Relaxed surfaces of BiScS3 (P21/m)

Miller indices refer to the conventional cell with roughly a = 6.4 Å, b = 3.8 Å, c = 10.0 Å, beta = 100.1°. A slab's termination, or an adsorbate's site, needn't be the most stable one. Unless it was free, the lattice is the bulk crystal's, which may come from another functional.

A (10-1) slab (4 Bi, 12 S and 4 Sc atoms), relaxed in r2SCAN+rVV10:
20
Lattice="3.8359 0 0 0 10.9964 0 0 0 24.1782" pbc="T T F"
S 2.877 7.408 7.152
S 0.959 0.667 7.567
Sc 0.959 5.874 7.813
S 2.877 4.163 8.125
Bi 0.959 9.13 8.86
Bi 2.877 1.509 9.188
S 0.959 6.539 10.222
S 2.877 9.981 10.488
Sc 2.877 4.88 10.663
S 0.959 3.101 10.997
S 2.877 5.092 13.182
Sc 0.959 3.312 13.515
S 0.959 9.208 13.69
S 2.877 1.654 13.957
Bi 0.959 6.684 14.991
Bi 2.877 10.059 15.318
S 0.959 4.03 16.053
Sc 2.877 2.318 16.365
S 2.877 7.526 16.611
S 0.959 0.785 17.026

A (10-1) slab with O added as an adsorbate (8 Bi, 1 O, 24 S and 8 Sc atoms), relaxed in r2SCAN+rVV10 with the first 22 atoms held:
41
Lattice="7.6718 0 0 0 10.9964 0 0 0 24.1782" pbc="T T F"
S 2.877 7.408 5.902
S 6.713 7.408 5.902
S 0.959 0.667 6.317
S 4.795 0.667 6.317
Sc 0.959 5.874 6.563
Sc 4.795 5.874 6.563
S 2.877 4.163 6.875
S 6.713 4.163 6.875
Bi 0.959 9.13 7.61
Bi 4.795 9.13 7.61
Bi 2.877 1.509 7.938
Bi 6.713 1.509 7.938
S 0.959 6.539 8.972
S 4.795 6.539 8.972
S 2.877 9.981 9.238
S 6.713 9.981 9.238
Sc 2.877 4.88 9.413
Sc 6.713 4.88 9.413
S 0.959 3.101 9.747
S 4.795 3.101 9.747
S 2.877 5.092 11.932
S 6.713 5.092 11.932
S 4.79 8.861 12.195
Sc 0.96 3.326 12.271
Sc 4.795 3.298 12.279
S 0.957 9.116 12.279
S 2.844 1.66 12.727
S 6.746 1.66 12.727
Bi 0.957 6.639 13.714
Bi 4.793 6.658 13.709
Bi 2.89 9.94 13.868
Bi 6.695 9.941 13.863
S 4.796 3.939 14.824
S 0.959 4.074 14.796
Sc 2.875 2.267 15.136
Sc 6.718 2.265 15.137
S 2.851 7.596 15.312
S 6.736 7.599 15.31
O 0.961 1.443 15.662
S 4.795 0.749 15.771
S 0.954 10.749 15.885

A (10-1) slab with O added as an adsorbate (8 Bi, 1 O, 24 S and 8 Sc atoms), relaxed in r2SCAN+rVV10 with the first 22 atoms held:
41
Lattice="7.6718 0 0 0 10.9964 0 0 0 24.1782" pbc="T T F"
S 2.877 7.408 5.902
S 6.713 7.408 5.902
S 0.959 0.667 6.317
S 4.795 0.667 6.317
Sc 0.959 5.874 6.563
Sc 4.795 5.874 6.563
S 2.877 4.163 6.875
S 6.713 4.163 6.875
Bi 0.959 9.13 7.61
Bi 4.795 9.13 7.61
Bi 2.877 1.509 7.938
Bi 6.713 1.509 7.938
S 0.959 6.539 8.972
S 4.795 6.539 8.972
S 2.877 9.981 9.238
S 6.713 9.981 9.238
Sc 2.877 4.88 9.413
Sc 6.713 4.88 9.413
S 0.959 3.101 9.747
S 4.795 3.101 9.747
S 2.877 5.092 11.932
S 6.713 5.092 11.932
Sc 4.808 3.326 12.238
Sc 0.923 3.299 12.281
S 0.948 8.951 12.314
S 4.91 9.073 12.32
S 6.693 1.61 12.656
S 2.866 1.664 12.665
Bi 4.8 6.709 13.724
Bi 0.996 6.687 13.772
Bi 6.746 9.937 13.887
Bi 2.924 10.122 14.004
S 0.893 3.832 14.835
S 4.829 4.023 14.825
Sc 6.582 2.191 15.1
Sc 2.955 2.4 15.056
S 6.704 7.557 15.35
S 2.913 7.617 15.351
S 4.643 0.57 15.649
O 0.068 0.838 15.881
S 1.657 0.526 16.143

A (10-1) slab with O added as an adsorbate (8 Bi, 1 O, 24 S and 8 Sc atoms), relaxed in r2SCAN+rVV10 with the first 22 atoms held:
41
Lattice="7.6718 0 0 0 10.9964 0 0 0 24.1782" pbc="T T F"
S 2.877 7.408 5.902
S 6.713 7.408 5.902
S 0.959 0.667 6.317
S 4.795 0.667 6.317
Sc 0.959 5.874 6.563
Sc 4.795 5.874 6.563
S 2.877 4.163 6.875
S 6.713 4.163 6.875
Bi 0.959 9.13 7.61
Bi 4.795 9.13 7.61
Bi 2.877 1.509 7.938
Bi 6.713 1.509 7.938
S 0.959 6.539 8.972
S 4.795 6.539 8.972
S 2.877 9.981 9.238
S 6.713 9.981 9.238
Sc 2.877 4.88 9.413
Sc 6.713 4.88 9.413
S 0.959 3.101 9.747
S 4.795 3.101 9.747
S 2.877 5.092 11.932
S 6.713 5.092 11.932
Sc 4.794 3.313 12.243
Sc 0.959 3.296 12.282
S 0.965 9.108 12.418
S 4.815 9.142 12.379
S 2.872 1.662 12.723
S 6.716 1.659 12.716
Bi 4.8 6.735 13.64
Bi 0.962 6.619 13.783
Bi 2.844 9.974 14.076
Bi 6.751 9.969 14.062
S 4.801 4.079 14.787
S 0.954 3.982 14.863
Sc 6.596 2.348 15.099
Sc 2.992 2.365 15.102
S 2.907 7.528 15.344
S 6.687 7.528 15.345
O 0.987 10.438 15.571
S 4.787 0.773 15.818
S 0.966 1.052 15.974

A (10-1) slab with O added as an adsorbate (8 Bi, 1 O, 24 S and 8 Sc atoms), relaxed in r2SCAN+rVV10 with the first 22 atoms held:
41
Lattice="7.6718 0 0 0 10.9964 0 0 0 24.1782" pbc="T T F"
S 2.877 7.408 5.902
S 6.713 7.408 5.902
S 0.959 0.667 6.317
S 4.795 0.667 6.317
Sc 0.959 5.874 6.563
Sc 4.795 5.874 6.563
S 2.877 4.163 6.875
S 6.713 4.163 6.875
Bi 0.959 9.13 7.61
Bi 4.795 9.13 7.61
Bi 2.877 1.509 7.938
Bi 6.713 1.509 7.938
S 0.959 6.539 8.972
S 4.795 6.539 8.972
S 2.877 9.981 9.238
S 6.713 9.981 9.238
Sc 2.877 4.88 9.413
Sc 6.713 4.88 9.413
S 0.959 3.101 9.747
S 4.795 3.101 9.747
S 2.877 5.092 11.932
S 6.713 5.092 11.932
Sc 0.944 3.329 12.278
Sc 4.808 3.329 12.277
S 6.712 1.678 12.821
S 2.876 1.767 12.814
S 0.996 9.354 12.757
S 4.754 9.354 12.758
Bi 0.93 6.719 13.684
Bi 4.82 6.718 13.681
Bi 6.712 10.074 14.339
Bi 2.878 10.379 14.411
S 0.932 4.165 14.804
S 4.819 4.165 14.804
Sc 6.712 2.44 15.192
Sc 2.875 2.557 15.211
S 6.71 7.468 15.389
S 2.879 7.125 15.531
O 2.885 8.67 15.874
S 0.98 1.033 15.984
S 4.77 1.032 15.984

A (10-1) slab (8 Bi, 24 S and 8 Sc atoms), relaxed in r2SCAN+rVV10 with the first 22 atoms held:
40
Lattice="7.6718 0 0 0 10.9964 0 0 0 24.1782" pbc="T T F"
S 2.877 7.408 5.902
S 6.713 7.408 5.902
S 0.959 0.667 6.317
S 4.795 0.667 6.317
Sc 0.959 5.874 6.563
Sc 4.795 5.874 6.563
S 2.877 4.163 6.875
S 6.713 4.163 6.875
Bi 0.959 9.13 7.61
Bi 4.795 9.13 7.61
Bi 2.877 1.509 7.938
Bi 6.713 1.509 7.938
S 0.959 6.539 8.972
S 4.795 6.539 8.972
S 2.877 9.981 9.238
S 6.713 9.981 9.238
Sc 2.877 4.88 9.413
Sc 6.713 4.88 9.413
S 0.959 3.101 9.747
S 4.795 3.101 9.747
S 2.877 5.092 11.932
S 6.713 5.092 11.932
Sc 0.958 3.309 12.265
Sc 4.796 3.308 12.263
S 0.954 9.179 12.433
S 4.797 9.175 12.436
S 2.877 1.647 12.698
S 6.713 1.647 12.699
Bi 0.96 6.679 13.751
Bi 4.795 6.668 13.763
Bi 2.876 10.044 14.052
Bi 6.711 10.04 14.066
S 0.959 4.006 14.806
S 4.792 4.01 14.808
Sc 2.875 2.298 15.111
Sc 6.713 2.298 15.111
S 2.874 7.53 15.375
S 6.716 7.524 15.376
S 0.958 0.756 15.77
S 4.792 0.759 15.764

A (10-1) slab with S added as an adsorbate (8 Bi, 25 S and 8 Sc atoms), relaxed in r2SCAN+rVV10 with the first 22 atoms held:
41
Lattice="7.6718 0 0 0 10.9964 0 0 0 24.1782" pbc="T T F"
S 2.877 7.408 5.902
S 6.713 7.408 5.902
S 0.959 0.667 6.317
S 4.795 0.667 6.317
Sc 0.959 5.874 6.563
Sc 4.795 5.874 6.563
S 2.877 4.163 6.875
S 6.713 4.163 6.875
Bi 0.959 9.13 7.61
Bi 4.795 9.13 7.61
Bi 2.877 1.509 7.938
Bi 6.713 1.509 7.938
S 0.959 6.539 8.972
S 4.795 6.539 8.972
S 2.877 9.981 9.238
S 6.713 9.981 9.238
Sc 2.877 4.88 9.413
Sc 6.713 4.88 9.413
S 0.959 3.101 9.747
S 4.795 3.101 9.747
S 2.877 5.092 11.932
S 6.713 5.092 11.932
Sc 0.959 3.311 12.29
Sc 4.795 3.31 12.294
S 4.797 9.282 12.323
S 0.961 9.366 12.419
S 6.715 1.72 12.85
S 2.876 1.72 12.85
Bi 0.96 6.765 13.623
Bi 4.795 6.641 13.721
Bi 2.969 10.114 13.986
Bi 6.623 10.111 13.985
S 0.958 4.189 14.698
S 4.795 4.135 14.853
Sc 2.837 2.492 15.33
Sc 6.753 2.491 15.328
S 2.868 7.564 15.275
S 6.723 7.564 15.275
S 0.962 0.694 15.702
S 4.795 0.937 15.858
S 0.96 2.086 17.225

A (10-1) slab with S added as an adsorbate (8 Bi, 25 S and 8 Sc atoms), relaxed in r2SCAN+rVV10 with the first 22 atoms held:
41
Lattice="7.6718 0 0 0 10.9964 0 0 0 24.1782" pbc="T T F"
S 2.877 7.408 5.902
S 6.713 7.408 5.902
S 0.959 0.667 6.317
S 4.795 0.667 6.317
Sc 0.959 5.874 6.563
Sc 4.795 5.874 6.563
S 2.877 4.163 6.875
S 6.713 4.163 6.875
Bi 0.959 9.13 7.61
Bi 4.795 9.13 7.61
Bi 2.877 1.509 7.938
Bi 6.713 1.509 7.938
S 0.959 6.539 8.972
S 4.795 6.539 8.972
S 2.877 9.981 9.238
S 6.713 9.981 9.238
Sc 2.877 4.88 9.413
Sc 6.713 4.88 9.413
S 0.959 3.101 9.747
S 4.795 3.101 9.747
S 2.877 5.092 11.932
S 6.713 5.092 11.932
Sc 0.958 3.31 12.292
Sc 4.795 3.322 12.257
S 4.811 9.236 12.459
S 0.966 9.266 12.517
S 2.868 1.696 12.808
S 6.721 1.695 12.802
Bi 4.804 6.806 13.566
Bi 0.967 6.679 13.721
Bi 2.854 10.025 14.212
Bi 6.752 10.021 14.204
S 0.958 4.088 14.826
S 4.799 4.16 14.79
Sc 3.001 2.475 15.162
Sc 6.589 2.465 15.159
S 2.917 7.51 15.314
S 6.683 7.51 15.314
S 4.792 0.9 15.91
S 0.962 1.365 16.298
S 0.979 10.275 16.351

A (10-1) slab with S added as an adsorbate (8 Bi, 25 S and 8 Sc atoms), relaxed in r2SCAN+rVV10 with the first 22 atoms held:
41
Lattice="7.6718 0 0 0 10.9964 0 0 0 24.1782" pbc="T T F"
S 2.877 7.408 5.902
S 6.713 7.408 5.902
S 0.959 0.667 6.317
S 4.795 0.667 6.317
Sc 0.959 5.874 6.563
Sc 4.795 5.874 6.563
S 2.877 4.163 6.875
S 6.713 4.163 6.875
Bi 0.959 9.13 7.61
Bi 4.795 9.13 7.61
Bi 2.877 1.509 7.938
Bi 6.713 1.509 7.938
S 0.959 6.539 8.972
S 4.795 6.539 8.972
S 2.877 9.981 9.238
S 6.713 9.981 9.238
Sc 2.877 4.88 9.413
Sc 6.713 4.88 9.413
S 0.959 3.101 9.747
S 4.795 3.101 9.747
S 2.877 5.092 11.932
S 6.713 5.092 11.932
Sc 0.959 3.325 12.228
Sc 4.794 3.31 12.274
S 4.794 8.865 12.277
S 0.961 9.003 12.271
S 2.887 1.642 12.64
S 6.701 1.644 12.644
Bi 0.958 6.723 13.701
Bi 4.796 6.713 13.776
Bi 2.856 10.006 13.912
Bi 6.737 10.009 13.91
S 0.96 3.972 14.837
S 4.793 3.763 14.857
Sc 2.777 2.287 15.051
Sc 6.81 2.291 15.055
S 2.839 7.625 15.34
S 6.751 7.625 15.34
S 0.958 0.492 15.471
S 3.751 0.367 16.346
S 5.835 0.368 16.345

A (10-1) slab with S added as an adsorbate (8 Bi, 25 S and 8 Sc atoms), relaxed in r2SCAN+rVV10 with the first 22 atoms held:
41
Lattice="7.6718 0 0 0 10.9964 0 0 0 24.1782" pbc="T T F"
S 2.877 7.408 5.902
S 6.713 7.408 5.902
S 0.959 0.667 6.317
S 4.795 0.667 6.317
Sc 0.959 5.874 6.563
Sc 4.795 5.874 6.563
S 2.877 4.163 6.875
S 6.713 4.163 6.875
Bi 0.959 9.13 7.61
Bi 4.795 9.13 7.61
Bi 2.877 1.509 7.938
Bi 6.713 1.509 7.938
S 0.959 6.539 8.972
S 4.795 6.539 8.972
S 2.877 9.981 9.238
S 6.713 9.981 9.238
Sc 2.877 4.88 9.413
Sc 6.713 4.88 9.413
S 0.959 3.101 9.747
S 4.795 3.101 9.747
S 2.877 5.092 11.932
S 6.713 5.092 11.932
Sc 0.942 3.277 12.27
Sc 4.809 3.275 12.271
S 2.874 1.735 12.74
S 0.964 9.205 12.747
S 4.782 9.205 12.745
S 6.711 1.608 12.76
Bi 0.913 6.613 13.714
Bi 4.832 6.606 13.708
Bi 6.71 9.923 14.349
Bi 2.881 10.298 14.376
S 0.91 4.033 14.794
S 4.84 4.03 14.793
Sc 6.711 2.297 15.14
Sc 2.873 2.44 15.158
S 6.708 7.365 15.433
S 2.879 6.82 15.583
S 0.994 0.906 15.943
S 4.75 0.907 15.948
S 2.926 8.66 16.459

A (10-1) slab (8 Bi, 24 S and 8 Sc atoms), relaxed in HSE06+D4 with the first 22 atoms held:
40
Lattice="7.6718 0 0 0 10.9964 0 0 0 24.1782" pbc="T T F"
S 2.877 7.408 5.902
S 6.713 7.408 5.902
S 0.959 0.667 6.317
S 4.795 0.667 6.317
Sc 0.959 5.874 6.563
Sc 4.795 5.874 6.563
S 2.877 4.163 6.875
S 6.713 4.163 6.875
Bi 0.959 9.13 7.61
Bi 4.795 9.13 7.61
Bi 2.877 1.509 7.938
Bi 6.713 1.509 7.938
S 0.959 6.539 8.972
S 4.795 6.539 8.972
S 2.877 9.981 9.238
S 6.713 9.981 9.238
Sc 2.877 4.88 9.413
Sc 6.713 4.88 9.413
S 0.959 3.101 9.747
S 4.795 3.101 9.747
S 2.877 5.092 11.932
S 6.713 5.092 11.932
Sc 0.959 3.32 12.247
Sc 4.795 3.32 12.247
S 0.959 9.241 12.413
S 4.795 9.241 12.413
S 2.877 1.674 12.671
S 6.713 1.674 12.671
Bi 0.959 6.706 13.668
Bi 4.795 6.706 13.668
Bi 2.877 10.096 14.008
Bi 6.713 10.096 14.008
S 0.959 4.057 14.754
S 4.795 4.057 14.754
Sc 2.877 2.352 15.065
Sc 6.713 2.352 15.065
S 2.877 7.55 15.259
S 6.713 7.55 15.259
S 0.959 0.82 15.696
S 4.795 0.82 15.696

A (10-1) slab with O added as an adsorbate (8 Bi, 1 O, 24 S and 8 Sc atoms), relaxed in HSE06+D4 with the first 22 atoms held:
41
Lattice="7.6718 0 0 0 10.9964 0 0 0 24.1782" pbc="T T F"
S 2.877 7.408 5.902
S 6.713 7.408 5.902
S 0.959 0.667 6.317
S 4.795 0.667 6.317
Sc 0.959 5.874 6.563
Sc 4.795 5.874 6.563
S 2.877 4.163 6.875
S 6.713 4.163 6.875
Bi 0.959 9.13 7.61
Bi 4.795 9.13 7.61
Bi 2.877 1.509 7.938
Bi 6.713 1.509 7.938
S 0.959 6.539 8.972
S 4.795 6.539 8.972
S 2.877 9.981 9.238
S 6.713 9.981 9.238
Sc 2.877 4.88 9.413
Sc 6.713 4.88 9.413
S 0.959 3.101 9.747
S 4.795 3.101 9.747
S 2.877 5.092 11.932
S 6.713 5.092 11.932
Sc 4.818 3.329 12.221
S 4.908 9.02 12.228
Sc 0.922 3.303 12.262
S 0.93 8.931 12.256
S 6.696 1.616 12.592
S 2.871 1.684 12.605
Bi 4.795 6.715 13.649
Bi 0.995 6.711 13.701
Bi 6.714 9.909 13.788
Bi 2.925 10.141 13.889
S 0.893 3.795 14.794
S 4.842 3.991 14.78
Sc 6.598 2.159 15.029
Sc 2.962 2.388 14.995
S 2.916 7.665 15.237
S 6.703 7.58 15.254
S 4.629 0.531 15.542
O 0.073 0.785 15.765
S 1.655 0.482 16.014

A (10-1) slab with O added as an adsorbate (8 Bi, 1 O, 24 S and 8 Sc atoms), relaxed in HSE06+D4 with the first 22 atoms held:
41
Lattice="7.6718 0 0 0 10.9964 0 0 0 24.1782" pbc="T T F"
S 2.877 7.408 5.902
S 6.713 7.408 5.902
S 0.959 0.667 6.317
S 4.795 0.667 6.317
Sc 0.959 5.874 6.563
Sc 4.795 5.874 6.563
S 2.877 4.163 6.875
S 6.713 4.163 6.875
Bi 0.959 9.13 7.61
Bi 4.795 9.13 7.61
Bi 2.877 1.509 7.938
Bi 6.713 1.509 7.938
S 0.959 6.539 8.972
S 4.795 6.539 8.972
S 2.877 9.981 9.238
S 6.713 9.981 9.238
Sc 2.877 4.88 9.413
Sc 6.713 4.88 9.413
S 0.959 3.101 9.747
S 4.795 3.101 9.747
S 2.877 5.092 11.932
S 6.713 5.092 11.932
S 4.803 8.831 12.136
S 0.966 9.095 12.202
Sc 0.958 3.331 12.251
Sc 4.795 3.296 12.264
S 2.84 1.675 12.673
S 6.75 1.673 12.676
Bi 0.961 6.645 13.636
Bi 4.795 6.667 13.64
Bi 2.896 9.933 13.763
Bi 6.713 9.93 13.769
S 0.961 4.073 14.748
S 4.791 3.929 14.779
Sc 2.864 2.266 15.072
Sc 6.717 2.264 15.074
S 2.848 7.623 15.207
S 6.743 7.611 15.208
O 0.956 1.424 15.575
S 4.791 0.735 15.654
S 0.973 10.737 15.757

A (10-1) slab with S added as an adsorbate (8 Bi, 25 S and 8 Sc atoms), relaxed in HSE06+D4 with the first 22 atoms held:
41
Lattice="7.6718 0 0 0 10.9964 0 0 0 24.1782" pbc="T T F"
S 2.877 7.408 5.902
S 6.713 7.408 5.902
S 0.959 0.667 6.317
S 4.795 0.667 6.317
Sc 0.959 5.874 6.563
Sc 4.795 5.874 6.563
S 2.877 4.163 6.875
S 6.713 4.163 6.875
Bi 0.959 9.13 7.61
Bi 4.795 9.13 7.61
Bi 2.877 1.509 7.938
Bi 6.713 1.509 7.938
S 0.959 6.539 8.972
S 4.795 6.539 8.972
S 2.877 9.981 9.238
S 6.713 9.981 9.238
Sc 2.877 4.88 9.413
Sc 6.713 4.88 9.413
S 0.959 3.101 9.747
S 4.795 3.101 9.747
S 2.877 5.092 11.932
S 6.713 5.092 11.932
Sc 0.959 3.324 12.269
Sc 4.795 3.321 12.277
S 4.796 9.324 12.308
S 0.959 9.415 12.408
S 2.875 1.744 12.819
S 6.715 1.744 12.819
Bi 0.96 6.785 13.556
Bi 4.795 6.659 13.653
Bi 2.97 10.154 13.941
Bi 6.621 10.153 13.941
S 0.959 4.221 14.648
S 4.795 4.167 14.799
S 2.869 7.578 15.177
S 6.721 7.578 15.177
Sc 2.834 2.532 15.278
Sc 6.756 2.531 15.277
S 0.959 0.752 15.625
S 4.795 0.986 15.781
S 0.959 2.128 17.156
